Relaxed structures: amorphous SiO2/HfO2 with an oxide layer of 50% Bi and 50% Na

Each slab has the added oxide between SiO2 below and HfO2 above. Learned potentials melted, quenched and relaxed it. DFT then relaxed only its middle, for up to 12 steps.

A slab (Bi4Hf24Na4O104Si24), relaxed in r2SCAN:
160
Lattice="10.5 0 0 0 10.5 0 0 0 29" pbc="T T F"
O 6.117 7.909 5.313
O 3.55 8.438 5.252
O 0.806 8.001 5.446
O 8.722 7.001 5.484
O 2.307 5.9 5.693
O 5.354 0.035 5.911
Si 2.321 7.546 5.874
Si 4.986 8.916 5.938
O 6.654 5.325 5.954
Si 7.18 6.887 6.044
O 6.625 2.439 6.315
Si 10.06 7.42 6.35
Si 6.469 0.862 6.835
O 7.717 10.283 6.779
O 0.992 3.598 6.887
Si 6.401 3.985 6.896
Si 1.484 5.181 6.941
O 0.138 6.085 7.111
O 9.618 8.591 7.402
O 4.889 4.062 7.466
O 7.299 7.582 7.529
O 2.421 7.739 7.488
O 4.834 8.659 7.544
Si 8.091 9.01 7.767
O 7.447 4.266 8.096
Si 1.266 2.675 8.221
O 2.571 5.163 8.167
O 0.709 1.144 8.334
Si 3.432 8.661 8.339
O 2.777 10.134 8.331
O 2.889 2.609 8.412
O 6.251 1.048 8.46
Si 3.678 4.028 8.533
Si 1.45 0.031 9.224
O 7.651 9.45 9.27
O 0.761 3.484 9.562
O 3.751 7.73 9.597
O 0.871 9.081 9.568
Si 6.493 0.001 9.707
Si 7.869 4.628 9.687
O 9.16 5.64 9.694
O 4.38 4.034 9.973
O 5.083 9.837 10.274
Na 3.861 1.327 10.379
O 8.225 3.215 10.468
O 6.744 5.427 10.6
O 1.654 0.722 10.682
O 6.954 0.942 10.883
O 0.914 7.011 10.924
Si 4.291 8.496 10.9
Si 9.966 6.232 11.018
Si 1.243 8.582 11.106
Si 0.941 3.739 11.175
Si 8.043 1.965 11.521
Si 4.04 4.027 11.568
O 2.451 4.203 11.599
O 5.415 7.617 11.609
O 2.848 8.823 11.588
O 9.312 1.002 11.825
O 10.429 4.859 11.753
O 9.044 7.234 11.811
Si 6.075 6.123 11.936
O 0.652 2.464 12.037
Si 0.514 0.772 12.075
O 4.601 2.597 12.118
O 0.346 9.519 12.052
O 4.787 5.213 12.331
O 7.207 2.471 12.844
Bi 7.893 8.379 13.103
O 6.98 6.422 13.218
O 5.524 0.418 13.328
Si 5.677 2.032 13.281
O 1.184 0.751 13.567
O 5.255 2.745 14.666
O 3.409 8.799 14.74
Bi 0.894 2.954 14.823
O 9.035 8.468 14.785
Hf 5.052 9.981 15.059
Bi 1.639 9.784 15.182
O 2.869 3.404 15.404
O 3.554 0.849 15.572
O 6.018 8.346 15.738
Si 4.076 2.393 15.79
Bi 9.629 6.583 15.853
Na 8.755 0.056 16.005
Na 3.67 6.913 15.992
O 6.245 0.633 16.108
O 0.383 1.454 16.234
O 0.345 4.499 16.21
O 0.888 7.782 16.165
O 4.627 2.571 17.318
O 7.875 6.64 17.517
Hf 6.465 8.152 17.672
O 7.467 2.64 17.84
Na 6.272 4.641 17.8
O 2.295 9.877 17.83
O 2.375 6.27 17.905
O 10.31 9.735 17.898
O 7.654 9.896 17.874
O 1.946 2.834 18.023
O 10.316 6.425 17.985
Hf 0.958 0.997 18.114
Hf 6.239 1.052 18.062
Hf 1.053 4.687 18.075
O 5.05 6.865 18.202
Hf 1.032 8.094 18.263
O 5.102 9.607 18.26
O 9.954 4.315 19.189
O 9.913 1.296 19.313
Hf 3.552 2.87 19.339
Hf 8.556 2.89 19.447
O 4.699 4.446 19.381
Hf 3.687 6.148 19.44
Hf 8.777 6.362 19.394
Hf 8.898 9.831 19.425
Hf 3.575 9.997 19.431
O 4.73 1.241 19.528
O 2.542 8.119 19.81
O 7.497 8.051 19.793
O 10.093 8.08 19.756
O 2.203 1.035 19.869
O 7.454 1.019 19.91
O 2.21 4.612 19.904
O 7.551 4.701 19.898
O 8.667 2.849 21.539
O 3.418 2.852 21.54
O 3.419 6.341 21.539
O 8.667 6.346 21.538
O 3.421 9.841 21.534
O 8.673 9.843 21.538
O 0.888 2.844 21.729
O 6.138 2.846 21.733
O 0.889 6.343 21.73
O 6.14 6.344 21.735
O 0.893 9.844 21.737
O 6.144 9.842 21.727
Hf 2.005 1.096 22.019
Hf 7.256 1.096 22.015
Hf 2.008 4.595 22.021
Hf 7.257 4.595 22.021
Hf 2.008 8.093 22.017
Hf 7.26 8.093 22.02
Hf 4.67 2.844 23.125
Hf 9.919 2.844 23.123
Hf 4.67 6.342 23.127
Hf 9.921 6.343 23.124
Hf 4.673 9.842 23.119
Hf 9.92 9.843 23.126
O 0.564 1.096 23.548
O 3.373 1.097 23.49
O 5.815 1.091 23.54
O 8.621 1.098 23.491
O 0.568 4.592 23.547
O 3.375 4.601 23.499
O 8.625 4.601 23.497
O 0.57 8.092 23.547
O 3.377 8.095 23.489
O 5.82 8.096 23.547
O 8.627 8.096 23.496
O 5.819 4.591 23.55

A slab (Bi4Hf24Na4O104Si24), relaxed in r2SCAN:
160
Lattice="10.5 0 0 0 10.5 0 0 0 29" pbc="T T F"
O 10.174 3.996 5.325
O 0.719 6.55 5.393
O 10.313 9.225 5.486
O 7.575 3.194 5.627
O 9.475 1.37 5.716
O 2.319 4.42 5.704
O 6.128 1.006 5.803
Si 9.132 2.937 6.033
O 4.923 3.544 5.978
Si 0.816 5 5.957
Si 0.765 8.012 6.096
O 4.152 6.164 6.246
O 2.261 8.677 6.157
Si 6.217 2.586 6.304
Si 10.264 0.127 6.37
O 5.412 8.695 6.38
Si 3.755 4.588 6.476
O 3.888 0.28 6.556
O 1.303 0.606 6.586
Si 5.433 10.312 6.697
Si 2.505 10.096 6.959
Si 4.936 7.294 7.122
O 9.269 3.171 7.638
O 0.504 5.069 7.555
O 6.242 6.45 7.569
O 0.287 7.834 7.641
O 9.679 10.195 7.833
O 6.409 2.52 7.929
O 3.454 4.271 8.04
O 8.171 8.088 7.99
O 6.099 10.469 8.18
Si 9.75 4.507 8.423
O 4.032 7.667 8.426
Si 9.619 8.668 8.391
O 8.523 5.543 8.549
Si 7.463 6.754 8.562
O 2.544 9.824 8.551
Si 6.594 1.3 8.991
Si 3.342 8.71 9.484
Na 10.159 1.447 9.62
Si 3.387 4.312 9.636
O 10.217 3.97 9.843
O 7.931 1.406 9.876
O 5.326 1.731 9.896
O 9.715 8.602 9.979
O 7.066 6.83 10.115
O 4.748 4.997 10.226
O 2.15 5.187 10.212
O 3.186 2.876 10.431
O 2.191 8.067 10.42
O 4.501 9.285 10.425
Si 4.475 2.136 11.166
O 6.62 0.066 11.354
Si 9.772 3.897 11.422
O 8.677 5.112 11.629
Si 7.586 6.339 11.577
Si 9.377 8.856 11.563
Si 7.95 1.139 11.663
O 9.264 2.413 11.658
Si 5.176 9.99 11.744
Si 4.95 4.846 11.846
Si 1.924 5.137 11.828
O 9.036 10.392 11.8
O 4.166 0.805 12.035
Si 1.729 8.03 11.987
O 5.207 3.265 12.102
O 8.366 7.681 12.133
O 0.724 4.09 12.186
O 6.188 5.809 12.297
O 0.318 8.769 12.265
O 1.312 6.505 12.383
O 3.441 5.086 12.51
O 2.775 8.593 13.005
O 5.484 9.016 12.97
O 7.409 1.693 13.104
Bi 1.811 10.432 14.4
Na 6.561 0.064 14.471
Bi 4.535 8.251 14.688
O 7.649 4.842 14.902
Na 1.74 6.752 14.867
Bi 8.129 2.8 14.96
O 3.814 10.176 15.001
Bi 8.925 6.454 15.461
O 1.22 8.854 15.627
O 6.412 1.944 15.727
O 0.208 5.361 15.728
O 6.333 8.693 15.671
Na 4.054 1.977 15.754
O 1.798 1.379 15.918
O 7.666 6.691 17.278
O 2.236 6.878 17.35
O 2.256 3.614 17.446
O 5.097 0.034 17.543
O 7.649 0.019 17.477
O 10.212 3.405 17.508
O 5.019 3.527 17.542
O 7.566 3.526 17.523
O 10.153 7.113 17.496
O 0.036 0.002 17.607
O 5.107 6.939 17.552
Hf 0.981 8.628 17.608
Hf 1.039 1.88 17.661
Hf 1.007 5.203 17.677
Hf 6.36 8.817 17.671
Hf 6.437 1.733 17.807
Hf 6.332 5.177 17.925
O 2.624 8.951 18.756
O 2.622 1.581 18.903
Hf 3.654 6.994 18.942
Hf 3.643 3.535 19.004
Hf 9.036 10.476 19.02
Hf 3.883 0.005 19.119
Hf 8.941 3.465 19.076
Hf 8.906 6.964 19.084
O 7.819 8.662 19.121
O 7.852 1.72 19.296
O 2.56 5.284 19.255
O 7.742 5.243 19.385
O 10.323 5.248 19.409
O 5.113 1.769 19.506
O 10.354 1.76 19.511
O 5.056 5.234 19.504
O 5.088 8.735 19.476
O 10.348 8.699 19.498
O 3.944 3.498 21.158
O 9.195 3.5 21.163
O 3.936 6.984 21.161
O 9.186 6.984 21.163
O 3.943 10.488 21.16
O 9.195 10.488 21.161
O 1.219 10.484 21.349
O 1.219 3.49 21.353
O 6.47 3.493 21.356
O 1.212 6.986 21.357
O 6.462 6.992 21.362
O 6.465 10.489 21.357
Hf 0.105 1.737 21.643
Hf 5.354 1.742 21.645
Hf 0.095 5.237 21.649
Hf 5.348 5.241 21.648
Hf 0.1 8.735 21.645
Hf 5.348 8.739 21.648
Hf 2.686 3.489 22.741
Hf 7.937 3.492 22.745
Hf 2.681 6.984 22.745
Hf 7.932 6.99 22.749
Hf 2.685 10.485 22.741
Hf 7.935 10.489 22.743
O 3.977 1.741 23.109
O 9.228 1.742 23.11
O 3.972 5.238 23.119
O 9.222 5.24 23.124
O 3.973 8.737 23.116
O 9.225 8.737 23.114
O 1.538 1.735 23.168
O 6.788 1.741 23.171
O 1.531 5.236 23.175
O 6.781 5.24 23.177
O 1.534 8.738 23.173
O 6.784 8.744 23.178

A slab (Bi4Hf24Na4O104Si24), relaxed in r2SCAN:
160
Lattice="10.5 0 0 0 10.5 0 0 0 29" pbc="T T F"
O 3.506 0.895 5.156
O 6.03 0.002 5.283
O 0.724 1.404 5.307
O 8.492 1.073 5.384
O 3.828 8.836 5.595
Si 4.524 10.298 5.819
Si 2.151 1.126 6.039
Si 7.138 0.727 6.229
Si 9.848 1.529 6.164
O 7.426 4.479 6.213
O 1.508 7.546 6.157
O 4.62 3.964 6.268
O 1.972 4.996 6.365
O 9.909 5.659 6.447
O 9.697 3.078 6.57
Si 2.565 8.672 6.639
O 6.497 2.115 6.8
Si 0.924 6.165 6.831
O 1.912 10.171 6.761
O 2.488 2.455 6.935
Si 6.124 3.7 6.871
Si 3.104 3.962 6.936
Si 8.919 4.444 6.918
O 7.571 10.186 7.413
O 4.598 0.019 7.457
O 9.974 0.565 7.477
O 3.237 8.404 8.114
Si 8.942 10.105 8.295
O 6.092 4.233 8.415
O 3.309 4.565 8.401
O 0.801 6.593 8.4
O 8.658 4.427 8.537
O 9.435 8.549 8.529
Si 4.135 9.627 8.742
Si 7.288 4.401 9.419
Si 10.402 7.554 9.384
O 5.406 9.018 9.621
O 3.322 0.061 9.742
O 8.719 0.418 9.69
Si 3.165 3.977 9.924
O 2.541 2.489 10.089
O 7.325 3.055 10.295
O 7.146 5.694 10.319
O 9.593 6.489 10.284
O 0.746 8.555 10.34
Na 10.374 4.308 10.409
O 4.596 4.201 10.659
O 2.066 4.937 10.714
Si 2.876 1.064 10.951
Si 6.237 8.899 11.031
O 7.476 7.894 11.084
Si 8.382 0.442 11.282
Si 8.29 6.42 11.334
O 6.871 10.365 11.445
O 1.479 0.327 11.5
Si 0.556 9.515 11.652
Si 7.646 3.292 11.871
O 9.539 10.033 11.927
O 8.574 4.614 11.992
O 3.215 6.988 11.976
O 3.837 1.378 12.138
O 8.376 1.848 12.159
Si 5.003 4.494 12.2
Si 2.383 5.622 12.164
O 5.229 8.605 12.293
O 5.574 5.982 12.517
O 6.182 3.449 12.647
O 9.051 6.944 12.736
O 3.472 4.57 12.895
O 0.983 5.864 12.907
Si 4.574 7.243 12.866
O 0.781 8.527 12.944
Na 5.601 0.713 13.25
Si 0.006 7.122 13.393
O 4.205 7.235 14.417
Bi 3.233 2.971 15.015
O 10.441 7.183 15
O 5.871 0.289 15.448
O 2.24 4.765 15.561
O 4.798 4.213 15.759
O 8.945 9.425 15.812
Bi 0.479 9.082 15.886
Na 4.056 9.303 15.921
Hf 3.72 6.008 15.989
Na 0.295 5.337 16.335
O 2.303 7.494 16.505
Hf 7.114 9.721 16.455
O 5.88 8.104 16.608
O 2.829 1.777 16.692
Bi 5.603 2.365 17.538
O 7.414 0.769 17.812
O 4.046 6.223 18.008
O 0.38 8.865 18.12
O 0.477 1.047 18.183
O 7.139 3.647 18.207
O 0.612 3.768 18.151
Bi 9.142 2.323 18.282
O 0.312 6.406 18.324
O 7.491 6.376 18.33
O 3.88 3.426 18.429
O 3.881 8.843 18.379
Hf 2.062 2.389 18.469
Hf 2.186 7.529 18.549
O 7.496 8.87 18.456
Hf 5.734 7.569 18.552
Hf 9.138 7.458 18.853
O 5.447 0.852 19.445
O 2.339 0.84 19.791
Hf 4.006 4.837 19.843
Hf 0.445 4.944 19.83
Hf 7.32 4.886 19.821
Hf 0.408 10.24 19.753
Hf 7.278 10.369 19.779
O 9.066 0.844 19.914
O 2.266 6.054 19.914
Hf 3.922 10.126 19.905
O 5.615 6.12 20.008
O 9.179 3.588 20.151
O 9.156 6.077 20.238
O 2.046 8.826 20.235
O 2.089 3.555 20.3
O 9.307 8.848 20.301
O 5.695 8.882 20.284
O 5.674 3.648 20.387
O 0.415 4.746 21.944
O 3.9 4.747 21.944
O 7.405 4.746 21.94
O 0.414 9.997 21.948
O 3.909 9.995 21.952
O 7.413 9.996 21.953
O 0.415 2.22 22.146
O 3.912 2.219 22.144
O 7.416 2.221 22.141
O 0.408 7.471 22.139
O 3.908 7.47 22.145
O 7.41 7.47 22.136
Hf 2.163 3.337 22.432
Hf 5.662 3.336 22.426
Hf 9.166 3.334 22.428
Hf 2.158 8.588 22.432
Hf 5.66 8.587 22.436
Hf 9.161 8.588 22.432
Hf 0.414 0.748 23.536
Hf 3.914 0.75 23.535
Hf 7.415 0.753 23.535
Hf 0.408 6.001 23.529
Hf 3.906 5.998 23.529
Hf 7.407 6 23.524
O 2.159 4.708 23.906
O 5.655 4.707 23.895
O 9.159 4.709 23.896
O 2.161 9.957 23.907
O 5.663 9.957 23.908
O 9.168 9.957 23.905
O 2.165 1.899 23.962
O 5.666 1.9 23.955
O 9.164 1.9 23.962
O 5.66 7.147 23.957
O 9.156 7.149 23.956
O 2.155 7.15 23.959

A slab (Bi4Hf24Na4O104Si24), relaxed in r2SCAN:
160
Lattice="10.5 0 0 0 10.5 0 0 0 29" pbc="T T F"
O 4.682 3.587 5.275
O 3.889 1.062 5.359
O 7.399 4.626 5.387
O 5.248 6.187 5.352
O 4.439 8.883 5.449
O 2.062 2.992 5.712
O 0.279 1.008 5.792
Si 5.783 4.693 5.77
Si 3.622 2.554 5.998
O 9.86 3.636 5.963
O 8.658 9.953 6.048
O 9.553 6.292 6.121
Si 5.192 7.603 6.147
Si 4.602 10.347 6.156
O 6.201 0.14 6.324
Si 0.587 2.57 6.284
Si 8.778 4.847 6.287
O 6.732 8.081 6.424
O 0.325 8.695 6.559
Si 10.162 10.208 6.589
Si 7.301 9.563 6.827
Si 10.303 7.266 7.212
O 5.727 4.439 7.363
O 4.367 7.405 7.517
O 3.867 2.398 7.618
O 4.069 10.345 7.702
O 8.222 4.952 7.834
O 1.017 6.368 7.828
O 0.714 2.523 7.899
O 10.142 0.188 8.143
O 7.586 9.566 8.429
Si 6.739 4.906 8.52
O 9.318 7.638 8.457
Si 4.22 1.172 8.644
Si 10.347 1.604 8.91
Si 4.479 6.776 8.991
O 8.858 2.205 9.114
O 3.186 5.717 9.147
O 5.976 6.172 9.157
O 5.672 1.119 9.367
Na 2.371 3.446 9.407
Si 1.627 6.281 9.354
Si 8.584 8.715 9.428
O 6.757 3.765 9.638
O 3.161 1.31 9.848
O 1.706 7.726 10.066
O 4.273 7.859 10.148
O 0.844 5.14 10.238
O 0.659 1.734 10.265
Si 8.033 3.003 10.259
O 9.581 9.618 10.354
O 7.714 7.89 10.504
Si 6.11 0.928 10.95
O 8.951 4.141 10.9
Si 2.935 8.165 11.083
O 7.343 1.939 11.278
Si 3.342 0.814 11.447
O 3.17 9.736 11.387
O 6.416 9.928 11.353
Si 10.332 4.728 11.535
O 4.81 1.419 11.815
Si 0.659 1.854 11.907
Si 7.233 8.609 11.889
Si 9.927 9.687 11.982
O 0.462 3.402 12.247
O 2.184 1.504 12.3
O 10 0.83 12.352
O 2.97 7.236 12.373
O 10.038 5.913 12.529
O 0.722 8.982 12.522
O 8.531 9.189 12.688
O 6.449 7.588 12.791
Na 5.783 3.578 13.544
Bi 4.567 7.524 13.827
O 4.77 5.442 13.906
O 1.777 4.901 14.203
Bi 0.702 6.693 14.216
O 4.047 0.09 14.313
O 0.829 1.01 14.928
Bi 9.31 0.569 15.14
Bi 2.102 9.848 15.078
O 6.417 2.173 15.205
O 9.008 2.567 15.226
O 3.781 2.924 15.296
Hf 3.443 4.838 15.329
Na 0.602 3.373 15.641
Hf 4.721 1.236 15.736
Na 7.224 6.902 15.694
O 3.031 7.04 15.8
O 10.416 5.869 16.238
O 5.1 8.571 16.406
O 4.901 5.762 16.629
Hf 7.62 2.961 16.719
O 2.945 0.33 16.792
O 7.652 4.972 16.788
O 0.66 8.661 16.834
O 2.297 4.832 17.056
Si 4.312 7.283 17.108
O 7.945 8.411 17.243
O 9.48 0.491 17.314
O 5.952 0.538 17.366
Hf 1.386 6.882 17.463
O 5.785 3.303 17.705
O 9.591 3.324 17.681
Hf 9.392 5.265 18.055
O 3.083 7.529 18.189
Hf 6.277 9.105 18.17
Hf 9.56 9.007 18.306
Hf 5.935 5.239 18.39
O 5.458 7.251 18.355
O 1.241 2.147 18.624
O 10.178 7.117 18.6
Hf 2.545 0.494 18.696
O 7.722 2.107 18.743
O 3.742 2.16 18.735
Hf 2.458 3.811 18.76
Hf 9.723 1.691 18.909
Hf 5.73 1.702 19.017
O 0.769 4.917 19.16
O 0.602 10.283 19.238
O 4.194 4.805 19.28
O 7.767 5.205 19.27
O 7.852 9.959 19.269
O 4.449 10.294 19.265
O 2.505 3.464 20.877
O 6.004 3.463 20.877
O 9.499 3.465 20.88
O 2.514 8.714 20.873
O 6.016 8.713 20.878
O 9.51 8.716 20.874
O 2.507 0.743 21.067
O 6.008 0.742 21.074
O 9.507 0.746 21.071
O 2.508 5.992 21.071
O 6.01 5.993 21.073
O 9.509 5.993 21.072
Hf 0.757 4.879 21.36
Hf 4.258 4.879 21.358
Hf 7.758 4.878 21.361
Hf 0.757 10.13 21.353
Hf 4.258 10.129 21.357
Hf 7.758 10.129 21.36
Hf 2.505 2.215 22.46
Hf 6.005 2.217 22.462
Hf 9.504 2.215 22.464
Hf 2.511 7.467 22.459
Hf 6.013 7.466 22.463
Hf 9.511 7.466 22.461
O 0.75 3.511 22.834
O 4.253 3.514 22.834
O 7.748 3.511 22.837
O 0.76 8.762 22.826
O 4.263 8.765 22.834
O 7.764 8.762 22.836
O 0.757 1.068 22.884
O 4.252 1.071 22.883
O 7.756 1.068 22.888
O 0.762 6.32 22.887
O 4.26 6.323 22.883
O 7.762 6.319 22.888

A slab (Bi4Hf24Na4O104Si24), relaxed in r2SCAN:
160
Lattice="10.5 0 0 0 10.5 0 0 0 29" pbc="T T F"
O 6.337 0.711 5.325
O 6.951 3.549 5.256
O 4.456 2.57 5.626
O 8.089 6.135 5.581
O 9.718 8.455 5.638
Si 6.037 2.273 5.767
O 7.079 8.586 5.808
O 1.895 8.942 5.79
O 0.237 0.528 5.933
Si 7.242 4.876 6.228
Si 8.378 7.651 6.173
Si 0.393 9.435 6.232
Si 6.135 9.835 6.247
O 2.039 2.406 6.263
O 3.613 6.975 6.317
O 4.548 9.423 6.297
O 5.799 5.492 6.622
Si 3.227 8.515 6.645
Si 0.662 1.818 6.839
O 9.952 2.892 6.754
Si 3.451 2.865 6.882
O 3.433 4.455 7.164
Si 4.321 5.8 7.188
O 6.229 2.314 7.365
O 8.01 4.345 7.573
O 6.647 10.227 7.744
O 8.595 7.397 7.761
O 0.296 9.447 7.845
Si 8.977 3.139 8.036
O 2.76 8.645 8.219
O 3.767 2.085 8.299
Si 6.831 1.205 8.365
O 0.946 1.65 8.449
O 8.358 1.677 8.467
O 4.397 6.359 8.684
Si 1.286 8.733 8.906
O 0.512 7.299 9.083
Si 9.371 7.399 9.211
O 9.864 3.288 9.458
O 5.965 1.597 9.699
Si 4.378 1.955 9.792
Si 0.142 1.853 9.864
O 9.136 8.764 10.009
O 8.783 6.243 10.189
Si 4.882 6.506 10.198
O 9.562 0.747 10.296
O 1.514 9.488 10.291
O 3.75 0.582 10.376
O 6.246 5.685 10.511
O 5.181 8.09 10.486
O 4.027 3.211 10.799
Si 2.348 0.158 11.016
O 1.368 1.49 10.965
O 7.21 9.995 11.038
Si 8.868 9.991 11.02
O 1.517 4.242 11.061
O 3.688 5.866 11.074
Si 7.594 6.126 11.326
Si 3.05 4.415 11.446
Si 6.217 8.803 11.531
O 7.204 7.585 12.023
O 9.627 2.521 12.412
Bi 10.349 4.419 12.489
O 8.049 5.131 12.477
O 9.466 9.932 12.508
O 2.702 10.075 12.486
O 5.333 9.424 12.731
O 3.205 4.408 13.091
Bi 0.233 1.011 13.403
Si 3.991 9.95 13.521
Na 4.896 2.856 13.665
O 4.204 0.891 14.215
O 1.076 3.364 14.211
Si 2.333 4.386 14.516
Na 7.46 5.625 14.62
O 3.762 9.003 14.809
Bi 7.627 9.523 14.881
O 9.532 0.703 15.121
O 1.59 5.64 15.209
O 3.622 3.892 15.439
O 7.23 7.57 15.666
O 1.876 0.466 16.04
O 6.161 10.446 16.024
Hf 3.883 0.048 16.215
O 8.231 4.17 16.265
Bi 10.314 4.454 16.597
Hf 0.106 0.335 16.771
Na 4.841 7.253 16.885
Na 1.768 7.462 16.928
O 8.484 9.596 16.929
Si 3.801 3.849 17.072
O 9.588 6.308 17.409
O 5.283 3.304 17.471
O 3.562 9.075 17.529
O 2.739 2.727 17.566
Hf 7.793 7.527 17.614
O 3.737 5.352 17.681
O 0.477 9.208 17.806
O 4.949 0.761 17.902
O 6.619 6.016 17.934
Hf 6.973 0.163 18.005
O 0.085 1.982 17.977
Hf 7.131 4.108 18.038
O 7.627 2.08 18.316
O 6.272 8.774 18.492
O 1.361 5.594 18.634
O 8.884 4.193 19.136
Hf 1.905 2.184 19.349
Hf 4.392 9.437 19.329
O 8.682 0.125 19.38
O 8.82 7.605 19.428
Hf 4.935 2.191 19.497
Hf 10.084 5.907 19.474
Hf 9.332 2.104 19.594
Hf 3.13 5.668 19.59
Hf 10.131 9.192 19.588
O 3.867 7.484 19.662
O 3.282 0.747 19.756
O 3.372 3.6 19.878
O 5.968 0.439 20.047
O 6.178 3.721 19.981
O 0.604 0.6 20.059
O 0.612 3.57 20.092
O 0.771 7.502 20.133
O 4.705 2.157 21.671
O 9.956 2.156 21.664
O 4.705 5.656 21.672
O 9.956 5.657 21.666
O 4.706 9.156 21.671
O 9.957 9.156 21.666
O 1.983 2.151 21.866
O 7.231 2.152 21.866
O 1.984 5.652 21.864
O 7.232 5.652 21.866
O 1.985 9.152 21.863
O 7.234 9.151 21.867
Hf 0.872 0.401 22.15
Hf 0.871 3.902 22.149
Hf 0.871 7.402 22.149
Hf 6.121 0.401 22.155
Hf 6.12 3.902 22.155
Hf 6.12 7.402 22.155
Hf 3.456 2.15 23.256
Hf 8.709 2.151 23.25
Hf 3.455 5.651 23.255
Hf 8.708 5.651 23.251
Hf 8.709 9.15 23.253
Hf 3.456 9.15 23.254
O 4.752 0.403 23.627
O 10.003 0.405 23.623
O 4.752 3.903 23.629
O 10.003 3.903 23.621
O 4.752 7.404 23.629
O 10.004 7.404 23.623
O 2.311 0.401 23.677
O 7.563 0.401 23.678
O 2.311 3.902 23.677
O 7.563 3.902 23.677
O 2.31 7.401 23.676
O 7.563 7.401 23.68

A slab (Bi4Hf24Na4O104Si24), relaxed in r2SCAN:
160
Lattice="10.5 0 0 0 10.5 0 0 0 29" pbc="T T F"
O 7.549 8.555 5.359
O 9.002 6.321 5.541
O 10.416 8.448 5.496
O 5.518 10.246 5.704
O 6.22 2.295 5.891
Si 8.935 7.883 5.901
O 3.552 1.296 6.001
O 8.865 1.651 6.084
O 2.268 9.375 6.112
O 0.997 1.225 6.229
O 2.024 6.709 6.153
O 0.493 4.634 6.299
Si 5.123 1.172 6.381
O 8.237 4.099 6.351
Si 1.264 8.144 6.4
Si 6.49 9.203 6.438
Si 2.34 0.419 6.635
Si 7.66 2.62 6.603
Si 9.44 5.14 6.569
Si 1.809 5.321 7.019
Si 10.136 1.412 7.054
O 3.163 4.462 7.322
O 5.609 8.139 7.294
O 8.773 8.165 7.509
O 7.305 10.165 7.486
O 9.89 0.076 7.933
O 0.75 8.021 7.949
O 5.156 1.197 8.019
O 9.471 5.821 8.046
O 10.246 2.674 8.083
O 2.434 0.303 8.245
O 7.465 2.416 8.207
Si 8.641 9.618 8.211
O 1.423 5.681 8.572
O 5.323 3.706 8.719
Si 4.047 4.688 8.714
O 4.529 6.225 8.725
Si 0.167 6.698 8.745
Si 5.025 7.752 8.77
Si 6.013 2.256 8.916
O 3.753 8.69 9.186
Si 2.945 10.017 9.545
Si 10.291 2.701 9.8
O 8.273 9.512 9.771
O 6.179 7.876 9.881
O 3.42 4.401 10.139
O 10.199 7.201 10.191
O 9.115 3.654 10.329
O 3.97 0.38 10.436
O 10.221 1.148 10.364
O 1.209 3.233 10.409
O 1.62 9.702 10.387
O 6.107 1.8 10.466
Si 7.182 8.789 10.727
Si 0.529 0.043 11.233
Si 5.267 0.661 11.325
Si 2.326 4.049 11.254
O 6.313 9.911 11.545
Si 9.709 7.792 11.624
Bi 7.485 3.919 11.665
O 8.059 7.834 11.7
O 1.872 5.464 11.92
O 10.069 9.371 11.857
O 1.286 0.777 12.435
O 3.139 3.207 12.39
O 4.745 1.153 12.743
O 8.118 2.287 12.731
O 10.263 6.827 12.765
O 0.128 4.154 13.205
Si 0.807 5.608 13.157
Na 8.154 0.055 13.52
Si 3.841 2.287 13.524
O 7.989 4.893 13.501
Si 1.273 0.789 14.065
Hf 9.234 3.12 14.195
O 2.652 1.632 14.444
O 10.426 1.54 14.535
O 4.855 2.967 14.559
O 1.415 5.993 14.605
O 1.441 9.825 14.666
O 5.74 6.279 14.895
O 6.521 0.436 15.046
O 7.543 8.304 14.986
Hf 7.729 6.143 15.133
Bi 5.608 9.13 15.402
O 7.856 2.709 15.687
O 9.387 4.59 15.68
Bi 4.162 5.458 16.009
O 9.438 7.117 15.966
Hf 5.999 2.132 16.147
Hf 0.472 5.693 16.39
Bi 1.816 9.16 16.672
Na 2.796 2.202 16.797
Hf 8.573 8.669 16.892
O 4.779 3.701 17.043
O 1.537 4.141 17.045
O 7.237 5.657 17.049
O 10.273 9.667 16.995
O 6.508 8.823 17.292
O 5.197 0.678 17.352
Hf 8.534 3.704 17.433
O 4.6 6.73 17.668
O 1.099 7.107 17.694
O 1.789 0.341 17.898
O 9.91 2.397 18.038
O 6.848 2.835 18.008
O 9.786 5.126 18.222
O 8.335 10.418 18.456
Hf 6.37 6.876 18.586
O 8.468 7.538 18.577
Hf 10.392 0.277 18.88
Hf 1.062 3.564 18.934
Hf 6.397 10.437 18.86
O 3.092 3.146 19.025
Hf 5.07 3.408 19.143
Hf 10.29 6.942 19.292
Na 3.148 6.677 19.594
Na 3.143 0.794 19.733
O 5.929 5.221 19.672
O 6.011 8.661 19.72
O 0.453 8.854 19.684
O 5.711 1.616 19.832
O 0.912 1.711 19.857
O 1.1 5.389 19.85
O 4.627 0.006 21.427
O 9.877 0.005 21.418
O 4.622 3.51 21.429
O 9.874 3.513 21.419
O 4.623 7.007 21.428
O 9.874 7.005 21.418
O 1.904 0.002 21.617
O 7.151 0.004 21.619
O 1.901 3.501 21.62
O 7.148 3.506 21.624
O 1.902 7.001 21.623
O 7.15 7.004 21.624
Hf 0.792 1.751 21.903
Hf 6.039 1.754 21.912
Hf 0.788 5.252 21.906
Hf 6.037 5.255 21.914
Hf 0.791 8.75 21.903
Hf 6.04 8.755 21.912
Hf 3.374 0.001 23.01
Hf 8.628 0.003 23.004
Hf 3.372 3.5 23.013
Hf 8.626 3.505 23.006
Hf 3.373 7 23.013
Hf 8.627 7.003 23.007
O 2.227 1.749 23.434
O 4.67 1.754 23.384
O 7.482 1.754 23.434
O 9.921 1.756 23.372
O 2.226 5.249 23.436
O 4.667 5.255 23.387
O 7.48 5.254 23.437
O 9.92 5.257 23.38
O 2.227 8.752 23.434
O 4.669 8.753 23.384
O 7.481 8.756 23.435
O 9.922 8.753 23.375
